Relaxed structures from a DFT study of the 180° domain wall on (11-20) in wurtzite Al0.417Ga0.583N

They can include metastable forms and reference structures, such as a clean host or a free molecule. Learned potentials proposed many of the starting structures, and made any amorphous part.

The alloy with the wall at one place (Al50Ga70N120), relaxed in r2SCAN+rVV10:
240
Lattice="10.1982 0 0 0 10.8931 0 -0.0005 2.7246 23.6792" pbc="T T T"
N 2.851 2.96 0.822
Ga 4.832 3.005 0.849
Al 9.935 3.015 0.845
N 0.29 4.785 0.786
Ga 2.268 4.774 0.84
N 5.486 4.79 0.846
Al 7.397 4.784 0.832
Ga 4.829 8.481 0.843
Al 9.962 8.465 0.822
N 0.363 10.225 0.798
Al 2.275 10.249 0.839
Ga 7.408 10.236 0.847
N 8.021 3.036 0.861
N 2.851 8.477 0.854
N 8.055 8.452 0.853
N 5.428 10.285 0.878
N 0.378 7.551 2.345
N 2.888 0.282 2.374
Al 4.791 0.283 2.388
N 8.019 0.284 2.399
Ga 9.953 0.283 2.366
N 0.391 2.118 2.362
Al 2.282 2.083 2.375
N 5.407 2.06 2.426
Ga 7.356 2.094 2.4
N 2.854 5.746 2.408
Ga 4.803 5.71 2.386
N 7.986 5.695 2.356
Ga 9.926 5.724 2.372
Al 2.264 7.541 2.371
N 5.444 7.528 2.389
Ga 7.379 7.525 2.39
N 2.907 3.018 3.912
Al 2.272 4.806 3.947
N 2.855 8.459 3.92
Al 2.298 10.265 3.94
N 5.399 10.303 3.948
Al 4.812 2.981 3.965
N 7.984 2.974 4.012
Ga 9.929 3.004 3.966
N 0.376 4.841 3.987
N 5.424 4.759 3.959
Ga 7.368 4.811 3.968
N 7.982 8.431 3.996
Ga 9.931 8.446 3.955
Ga 4.808 8.454 3.967
N 0.404 10.268 3.957
Ga 7.351 10.263 3.97
Ga 2.283 2.084 5.515
N 5.456 2.07 5.494
Al 7.364 2.083 5.548
N 2.876 5.698 5.492
Ga 4.818 5.719 5.525
Al 9.922 5.72 5.524
N 8.027 5.764 5.53
Ga 2.25 7.535 5.524
N 5.497 7.535 5.532
Al 7.395 7.542 5.546
N 2.939 11.142 5.484
Al 4.837 11.175 5.522
Ga 9.908 11.165 5.525
N 0.341 2.102 5.571
N 0.303 7.514 5.568
N 7.957 11.187 5.564
N 2.885 2.972 7.133
Ga 4.83 2.982 7.1
N 8.012 2.95 7.098
Al 9.915 2.993 7.107
N 0.298 4.785 7.057
Ga 2.252 4.807 7.099
N 5.445 4.814 7.108
Ga 7.392 4.802 7.099
N 2.885 8.418 7.133
Al 9.912 8.437 7.105
Ga 4.827 8.453 7.106
N 8.007 8.473 7.08
N 0.325 10.216 7.098
Ga 2.27 10.261 7.085
N 5.476 10.284 7.062
Al 7.375 10.261 7.099
N 0.374 7.554 8.64
N 7.955 11.186 8.643
N 0.352 2.136 8.674
Al 2.253 2.102 8.676
N 5.509 2.092 8.681
Al 7.398 2.099 8.67
N 2.852 5.737 8.701
Ga 4.81 5.726 8.69
N 7.985 5.706 8.706
Ga 9.931 5.717 8.668
Al 2.275 7.534 8.682
Ga 7.37 7.541 8.674
N 5.426 7.566 8.721
N 2.878 11.219 8.661
Ga 4.829 11.171 8.673
Ga 9.911 11.181 8.666
N 2.862 3.025 10.208
Ga 4.813 2.997 10.244
N 8.022 3.025 10.2
Al 9.925 3.006 10.239
N 0.374 4.778 10.244
Al 2.264 4.814 10.238
Al 7.384 4.808 10.242
N 2.909 8.395 10.243
Ga 9.929 8.439 10.249
Ga 2.291 10.247 10.235
N 0.349 10.27 10.244
Ga 7.348 10.254 10.237
N 5.493 4.811 10.26
Al 4.811 8.444 10.267
N 7.986 8.426 10.281
N 5.394 10.237 10.286
N 5.431 2.04 11.822
N 0.306 2.131 11.819
Ga 2.255 2.09 11.815
Ga 7.37 2.103 11.798
N 2.868 5.735 11.774
Ga 4.818 5.742 11.826
Ga 9.92 5.726 11.818
N 7.966 5.751 11.774
Al 2.281 7.527 11.811
Al 7.358 7.533 11.816
N 5.467 7.582 11.822
N 2.938 11.176 11.81
Al 4.822 11.154 11.839
N 7.987 11.174 11.816
Ga 9.92 11.178 11.831
N 0.394 7.548 11.852
N 2.935 8.42 13.319
N 8.014 8.427 13.323
N 2.869 2.969 13.406
Ga 4.841 3.003 13.38
N 8.016 3.012 13.363
Al 9.921 3.016 13.374
N 0.315 4.768 13.372
Ga 2.294 4.78 13.354
N 5.408 4.819 13.404
Ga 7.39 4.806 13.355
Al 4.842 8.468 13.361
Al 9.928 8.457 13.355
N 0.329 10.211 13.377
Ga 2.31 10.224 13.362
Ga 7.379 10.225 13.368
N 5.387 10.253 13.388
N 10.04 2.129 15.035
Ga 0.421 5.736 15.044
Al 5.521 5.736 15.041
Ga 2.989 7.502 15.031
N 4.978 7.511 14.983
Ga 8.068 7.524 15.049
N 10.044 7.546 14.995
Ga 0.415 11.202 15.043
N 2.388 11.207 15.037
Al 5.523 11.188 15.028
N 4.907 2.049 15.082
Al 2.987 2.07 15.053
Ga 8.055 2.067 15.059
N 2.398 5.698 15.061
N 7.429 5.734 15.057
N 7.436 11.152 15.075
N 2.345 3.022 16.547
N 4.896 4.782 16.538
N 4.939 10.27 16.55
Al 0.451 2.999 16.579
Al 5.528 3.002 16.569
N 7.418 2.986 16.635
Al 2.998 4.797 16.582
Ga 8.089 4.804 16.598
N 10.026 4.77 16.596
N 2.381 8.424 16.611
Ga 5.557 8.444 16.566
Ga 0.439 8.451 16.581
N 7.503 8.474 16.636
Ga 3.004 10.256 16.586
Al 8.081 10.264 16.593
N 9.967 10.267 16.598
N 4.925 2.122 18.119
Ga 5.524 5.712 18.142
N 4.877 7.541 18.144
N 7.506 11.197 18.13
Ga 2.981 2.109 18.154
Al 8.099 2.097 18.16
N 10.006 2.146 18.151
Ga 0.467 5.713 18.169
N 2.429 5.718 18.152
N 7.473 5.765 18.168
Al 2.99 7.527 18.155
Al 8.092 7.543 18.173
N 9.981 7.529 18.165
Ga 0.437 11.191 18.171
N 2.385 11.157 18.19
Ga 5.549 11.182 18.152
Al 0.427 2.989 19.735
N 2.323 3.043 19.723
Ga 5.558 2.99 19.724
N 7.513 2.957 19.735
Al 2.979 4.811 19.724
N 4.877 4.802 19.726
Ga 8.105 4.813 19.733
N 10.045 4.777 19.749
N 7.502 8.413 19.74
Ga 0.448 8.451 19.739
N 2.4 8.461 19.683
Ga 5.547 8.456 19.716
Al 2.99 10.259 19.727
Ga 8.092 10.267 19.73
N 4.896 10.29 19.756
N 10.031 10.292 19.779
Ga 0.455 5.719 21.337
N 2.399 5.681 21.299
Ga 5.545 5.719 21.3
N 7.487 5.761 21.311
Ga 2.988 7.526 21.291
N 4.918 7.538 21.299
Al 8.105 7.538 21.311
N 9.994 7.547 21.338
Al 0.441 11.184 21.322
N 2.325 11.158 21.25
Al 5.542 11.171 21.299
N 7.434 11.213 21.305
N 4.912 12.934 21.29
Ga 2.973 12.986 21.296
Al 8.116 12.975 21.302
N 10.022 12.98 21.307
Al 0.445 3.005 22.848
Ga 5.514 3.006 22.837
N 7.493 2.981 22.816
Al 2.97 4.777 22.848
N 4.876 4.791 22.837
N 2.323 8.452 22.833
Ga 5.534 8.477 22.847
Ga 8.089 10.236 22.839
Ga 2.943 10.25 22.835
N 4.931 10.281 22.822
N 2.363 3.018 22.878
Ga 8.088 4.787 22.86
N 10.069 4.771 22.913
N 7.521 8.414 22.858
Al 0.417 8.474 22.851
N 10.081 10.261 22.855
